Relaxed surfaces of WMo2Fe3Ge3 (P3m1)

Miller indices refer to the conventional cell with roughly a = 3.9 Å, c = 9.7 Å. A slab's termination, or an adsorbate's site, needn't be the most stable one. Unless it was free, the lattice is the bulk crystal's, which may come from another functional.

A (0001) slab (6 Fe, 6 Ge, 4 Mo and 2 W atoms), relaxed in r2SCAN with the first 8 atoms held:
18
Lattice="3.9485 0 0 -1.9742 3.4195 0 0 0 32.4654" pbc="T T F"
Mo 1.974 1.14 12.208
Ge 0 0 13.818
Fe 1.974 1.14 14.623
Mo 0 2.28 15.424
Ge 1.974 1.14 17.041
Fe 0 2.28 17.843
W 0 0 18.65
Ge 0 2.28 20.259
Ge 1.974 1.14 7.544
Fe 0 2.28 8.209
W 0 0 8.955
Ge 0 2.28 10.595
Fe 0 0 11.417
Fe 0 0 21.086
Mo 1.974 1.14 21.868
Ge 0 0 23.534
Fe 1.974 1.14 24.298
Mo 0 2.28 25.031

A (11-20) slab (18 Fe, 18 Ge, 12 Mo and 6 W atoms), relaxed in r2SCAN:
54
Lattice="6.8389 0 0 0 9.671 0 0 0 24.6112" pbc="T T F"
Ge 2.262 1.59 7.342
Ge 6.835 4.839 7.325
Ge 4.586 8.083 7.285
Mo 4.52 3.197 7.448
Mo 2.252 6.422 7.441
Fe 2.235 8.823 7.432
W 6.786 9.638 7.448
Fe 6.792 2.394 7.456
Fe 4.526 5.619 7.458
Fe 3.451 2.435 9.318
Mo 1.144 3.231 9.292
Fe 1.171 5.665 9.314
Mo 5.699 6.45 9.287
Fe 5.732 8.89 9.33
W 3.423 9.666 9.291
Ge 5.707 1.616 9.384
Ge 3.427 4.841 9.378
Ge 1.149 8.066 9.371
W 0.016 0.01 11.341
Ge 2.294 1.616 11.293
Fe 0.01 2.426 11.335
Mo 4.573 3.239 11.344
Ge 0.012 4.85 11.289
Fe 4.566 5.648 11.336
Mo 2.294 6.453 11.339
Ge 4.574 8.069 11.3
Fe 2.291 8.869 11.323
W 3.436 0.01 13.27
Ge 5.713 1.616 13.318
Fe 3.429 2.426 13.276
Mo 1.154 3.239 13.267
Ge 3.431 4.85 13.322
Fe 1.147 5.648 13.275
Mo 5.713 6.453 13.272
Ge 1.154 8.069 13.311
Fe 5.711 8.869 13.288
Ge 2.287 1.616 15.227
Ge 0.008 4.841 15.233
Ge 4.569 8.066 15.24
Fe 0.032 2.435 15.293
Mo 4.563 3.231 15.319
Fe 4.59 5.665 15.297
Mo 2.28 6.45 15.324
Fe 2.312 8.89 15.281
W 0.003 9.666 15.32
Fe 3.372 2.394 17.155
Mo 1.1 3.197 17.163
Fe 1.107 5.619 17.153
Mo 5.671 6.422 17.17
Fe 5.654 8.823 17.179
W 3.367 9.638 17.164
Ge 5.681 1.59 17.269
Ge 3.415 4.839 17.286
Ge 1.167 8.083 17.326

A (0001) slab (6 Fe, 6 Ge, 4 Mo and 2 W atoms), relaxed in r2SCAN with the first 8 atoms held:
18
Lattice="3.9485 0 0 -1.9742 3.4195 0 0 0 32.472" pbc="T T F"
W 0 0 12.202
Ge 0 2.28 13.811
Fe 0 0 14.622
Mo 1.974 1.14 15.431
Ge 0 0 17.041
Fe 1.974 1.14 17.846
Mo 0 2.28 18.647
Ge 1.974 1.14 20.264
Ge 0 0 7.554
Fe 1.974 1.14 8.212
Mo 0 2.28 8.948
Ge 1.974 1.14 10.6
Fe 0 2.28 11.413
Fe 0 2.28 21.084
W 0 0 21.862
Ge 0 2.28 23.525
Fe 0 0 24.294
Mo 1.974 1.14 25.032

A (10-11) slab (12 Fe, 12 Ge, 8 Mo and 4 W atoms), relaxed in r2SCAN with the first 18 atoms held:
36
Lattice="3.9485 0 0 1.9742 10.2577 0 0 0 26.0254" pbc="T T F"
Mo 1.974 1.143 10.596
Mo 3.948 4.556 10.594
W 1.974 7.977 10.595
Fe 0 0 11.401
Fe 1.974 3.42 11.401
Fe 3.948 6.836 11.4
Ge 3.948 2.281 12.208
Ge 1.974 5.7 12.207
Ge 3.948 9.114 12.206
Mo 3.948 0.004 13.82
Mo 1.974 3.416 13.818
W 3.948 6.837 13.818
Fe 3.948 2.28 14.625
Fe 1.974 5.696 14.624
Fe 3.948 9.118 14.625
Ge 1.974 1.141 15.432
Ge 3.948 4.56 15.431
Ge 1.974 7.974 15.429
Mo 3.948 2.273 7.435
Mo 1.974 5.701 7.424
W 3.948 9.122 7.427
Fe 1.974 1.138 8.169
Fe 3.948 4.563 8.162
Fe 1.974 7.976 8.158
Ge 1.974 3.424 8.936
Ge 3.948 6.842 8.941
Ge 1.974 10.249 8.948
Mo 3.949 2.276 17.087
W 1.974 5.698 17.084
Mo 3.949 9.123 17.086
Fe 1.974 1.14 17.818
Fe 3.949 4.557 17.821
Fe 1.974 7.981 17.816
Ge 3.948 0.003 18.484
Ge 1.974 3.418 18.484
Ge 3.948 6.837 18.482

A (10-12) slab (12 Fe, 12 Ge, 8 Mo and 4 W atoms), relaxed in r2SCAN with the first 14 atoms held:
36
Lattice="3.9485 0 0 0 11.8448 0 0 0 25.9073" pbc="T T F"
Ge 0 0.001 11.096
W 1.974 5.921 11.094
Fe 0 4.604 11.558
Ge 1.974 3.291 12.026
Mo 0 9.215 12.027
Fe 1.974 7.896 12.491
Mo 1.974 0.655 12.954
Ge 0 6.577 12.953
Fe 0 11.187 13.422
W 0 3.947 13.886
Ge 1.974 9.872 13.888
Fe 1.974 2.629 14.35
Ge 0 1.316 14.818
Mo 1.974 7.241 14.819
Mo 1.974 4.608 7.482
Fe 0 3.397 7.945
Ge 1.974 1.974 8.248
W 0 7.92 8.36
Fe 1.974 6.614 8.766
Ge 0 5.325 9.242
Mo 1.974 11.242 9.254
Fe 0 9.88 9.677
Mo 0 2.605 10.14
Ge 1.974 8.593 10.131
Fe 1.974 1.275 10.599
Fe 0 5.906 15.28
Ge 1.974 4.605 15.704
Mo 0 10.499 15.806
Fe 1.974 9.203 16.192
W 1.974 2.024 16.737
Ge 0 7.915 16.711
Fe 0 0.717 17.114
Ge 1.974 11.279 17.417
Mo 0 5.392 17.489
Fe 1.974 4.096 17.974
Ge 0 2.815 18.345
